Relaxed surfaces of Ga3Al2As5 (C2)

Miller indices refer to the conventional cell with roughly a = 12.6 Å, b = 5.6 Å, c = 8.9 Å, beta = 135.0°. A slab's termination, or an adsorbate's site, needn't be the most stable one. Unless it was free, the lattice is the bulk crystal's, which may come from another functional.

A (30-1) slab (12 Al, 30 As and 18 Ga atoms), relaxed in r2SCAN:
60
Lattice="5.6722 0 0 0 20.0528 0 0 0 23.9715" pbc="T T F"
As 4.323 0.004 6.738
As 4.325 4.011 6.743
As 4.332 16.041 6.741
As 4.316 8.023 6.752
As 4.314 12.029 6.755
Ga 3.145 2.005 7.421
Ga 3.153 6.013 7.44
Al 3.161 14.045 7.439
Al 3.159 18.043 7.422
Ga 3.152 10.026 7.451
Ga 5.563 4.005 8.885
Al 5.564 8.022 8.88
Al 5.562 12.036 8.876
Ga 5.557 16.046 8.887
Ga 5.555 20.048 8.88
As 1.311 2 9.004
As 1.309 6.014 9.007
As 1.304 10.028 9.01
As 1.311 14.04 8.998
As 1.314 18.048 8.991
As 4.173 0 10.945
As 4.172 4.007 10.946
As 4.176 8.018 10.94
As 4.179 12.032 10.94
As 4.174 16.043 10.949
Al 2.744 2.003 11.021
Al 2.747 6.014 11.02
Ga 2.747 10.027 11.027
Ga 2.744 14.036 11.024
Ga 2.743 18.047 11.018
Ga 5.58 8.019 12.947
Ga 5.584 12.028 12.945
Al 5.58 -0.001 12.951
As 1.337 2.002 13.026
Ga 5.579 4.008 12.953
As 1.338 6.013 13.022
As 1.343 10.023 13.032
As 1.34 14.037 13.032
Al 5.583 16.041 12.951
As 1.335 18.048 13.025
As 4.147 0.002 14.968
As 4.15 4.007 14.98
As 4.147 8.015 14.973
As 4.14 12.027 14.961
As 4.145 16.041 14.965
Ga 2.719 2.007 15.092
Ga 2.721 6.009 15.085
Al 2.726 10.019 15.096
Al 2.728 14.033 15.092
Ga 2.727 18.05 15.086
Al 0.323 4.012 16.55
Al 0.325 8.01 16.533
Ga 0.316 12.029 16.521
Ga 0.317 16.042 16.531
Ga 0.308 20.05 16.55
As 1.487 1.998 17.234
As 1.495 6.014 17.231
As 1.478 10.026 17.217
As 1.48 14.032 17.219
As 1.489 18.044 17.229

A (221) slab (12 Al, 30 As and 18 Ga atoms), relaxed in r2SCAN with the first 20 atoms held:
60
Lattice="6.9448 0 0 -2.3085 16.3734 0 0 0 23.9721" pbc="T T F"
Al 3.471 0 10.985
As 5.786 0.82 10.981
Ga 5.792 3.275 10.984
As 1.161 4.094 10.983
Ga 1.161 6.551 10.981
As 3.477 7.368 10.983
Ga 3.473 9.826 10.981
As -1.154 10.642 10.984
Al -1.153 13.097 10.984
As 1.162 13.918 10.982
Ga 6.942 0.002 12.987
As 2.314 0.818 12.99
Al 2.315 3.273 12.99
As 4.63 4.094 12.988
Al 4.631 6.549 12.991
As 0.001 7.369 12.987
Ga 0.007 9.824 12.989
As 2.321 10.644 12.989
Ga 2.321 13.101 12.987
As 4.637 13.918 12.989
As 5.919 0.727 6.75
As 1.291 13.82 6.747
As 1.291 4.004 6.756
As 3.591 7.285 6.762
As -1.038 10.556 6.759
Al 6.111 3.041 7.422
Ga 1.475 6.32 7.429
Ga 3.792 9.6 7.439
Ga -0.833 12.875 7.417
Al 1.491 16.141 7.414
Ga 6.91 0.026 8.905
Ga 2.278 3.296 8.911
Al 4.591 6.572 8.907
Al -0.037 9.85 8.907
Ga 2.288 13.128 8.906
As 2.294 0.832 8.981
As 4.604 4.112 8.982
As -0.033 7.39 8.988
As 2.282 10.669 8.992
As 4.611 13.938 8.988
As 5.761 0.84 14.99
As 1.136 4.108 14.99
As 3.449 7.386 14.985
As -1.188 10.669 14.979
As 1.126 13.944 14.979
Ga 3.436 0.029 15.066
Ga 5.752 3.299 15.061
Ga 1.126 6.572 15.057
Al 3.439 9.847 15.067
Al -1.195 13.131 15.072
Ga 0.317 9.6 16.538
Ga 2.635 12.879 16.536
Al -1.982 16.145 16.548
Al 2.639 3.043 16.558
Ga 4.949 6.322 16.559
As 2.444 0.727 17.224
As 4.766 4.002 17.221
As 0.131 7.281 17.213
As 2.434 10.563 17.207
As 4.75 13.83 17.216

A (42-3) slab (12 Al, 30 As and 18 Ga atoms), relaxed in r2SCAN with the first 20 atoms held:
60
Lattice="6.9474 0 0 -2.3198 16.3716 0 0 0 23.9702" pbc="T T F"
Ga 3.474 0.003 10.98
As 5.79 0.817 10.983
Ga 5.789 3.272 10.984
As 1.157 4.095 10.982
Al 1.157 6.551 10.985
As 3.472 7.367 10.983
Ga 3.471 9.822 10.981
As -1.161 10.643 10.981
Al -1.159 13.099 10.984
As 1.156 13.918 10.984
Al 0.001 0.003 12.99
As 2.316 0.819 12.989
Ga 2.315 3.274 12.986
As 4.63 4.096 12.986
Al 4.633 6.552 12.989
As 0 7.37 12.989
Ga -0.002 9.827 12.985
As 2.314 10.641 12.988
Ga 2.313 13.096 12.989
As 4.628 13.919 12.987
As 3.602 7.27 6.747
As 5.915 0.726 6.756
As 1.278 4.007 6.76
As -1.031 10.554 6.758
As 1.275 13.829 6.758
Al 6.11 3.045 7.436
Ga 1.478 6.325 7.415
Al 3.793 9.59 7.425
Ga -0.844 12.874 7.425
Ga 1.473 16.145 7.425
Ga 6.914 0.026 8.908
Al 2.273 3.303 8.904
Ga 4.596 6.578 8.907
Ga -0.039 9.843 8.91
Al 2.274 13.125 8.907
As 2.287 0.844 8.986
As 4.597 4.114 8.987
As -0.027 7.385 8.987
As 2.285 10.662 8.981
As 4.597 13.934 8.993
As 5.76 0.838 14.983
As 1.128 4.116 14.985
As 3.449 7.388 14.986
As -1.193 10.661 14.985
As 1.124 13.945 14.98
Al 3.435 0.035 15.071
Ga 5.753 3.301 15.059
Ga 1.123 6.577 15.063
Al 3.43 9.85 15.07
Ga -1.195 13.122 15.056
Al 2.637 3.05 16.542
Al 0.321 9.594 16.537
Ga 2.628 12.878 16.542
Ga -2.003 16.145 16.549
Ga 4.95 6.323 16.562
As 2.433 0.734 17.214
As 4.763 4.003 17.217
As 0.128 7.276 17.219
As 2.434 10.563 17.209
As 4.754 13.824 17.215

A (10-2) slab (12 Al, 30 As and 18 Ga atoms), relaxed in r2SCAN:
60
Lattice="5.6722 0 0 0 20.0495 0 0 0 23.9685" pbc="T T F"
As 4.178 2.001 6.743
As 4.174 6.019 6.737
As 4.199 10.025 6.747
As 4.172 14.031 6.745
As 4.192 18.048 6.744
Ga 5.359 0.004 7.43
Al 5.347 4.012 7.427
Ga 5.356 8.012 7.433
Ga 5.355 12.038 7.437
Al 5.347 16.036 7.437
Ga 2.944 2.003 8.885
Ga 2.946 6.016 8.883
Al 2.948 10.024 8.872
Ga 2.943 14.039 8.889
Al 2.953 18.045 8.869
As 1.526 -0.001 9.005
As 1.52 4.01 8.995
As 1.525 8.021 9.001
As 1.526 12.029 9.007
As 1.524 16.044 8.995
As 4.333 2.01 10.946
As 4.334 6.014 10.945
As 4.33 10.029 10.936
As 4.334 14.033 10.948
As 4.329 18.048 10.936
Ga 0.089 0.004 11.023
Al 0.095 4.012 11.018
Ga 0.086 8.023 11.02
Al 0.094 12.029 11.024
Ga 0.087 16.041 11.02
Ga 2.922 2.007 12.949
Ga 2.925 10.026 12.945
Ga 2.923 14.038 12.948
Al 2.93 18.05 12.945
As 1.494 0.001 13.033
As 1.498 4.016 13.024
Al 2.931 6.018 12.95
As 1.497 8.02 13.023
As 1.493 12.031 13.032
As 1.498 16.046 13.021
As 4.362 2.009 14.968
As 4.356 6.02 14.974
As 4.362 10.031 14.964
As 4.36 14.035 14.974
As 4.362 18.05 14.961
Al 0.112 0.006 15.096
Ga 0.11 4.014 15.086
Ga 0.108 8.027 15.083
Al 0.117 12.034 15.099
Ga 0.106 16.04 15.079
Ga 2.52 2.018 16.536
Al 2.511 6.018 16.541
Ga 2.523 10.026 16.539
Al 2.511 14.044 16.531
Ga 2.519 18.042 16.532
As 1.363 0.005 17.221
As 1.338 4.01 17.231
As 1.342 8.029 17.225
As 1.356 12.031 17.224
As 1.336 16.048 17.224
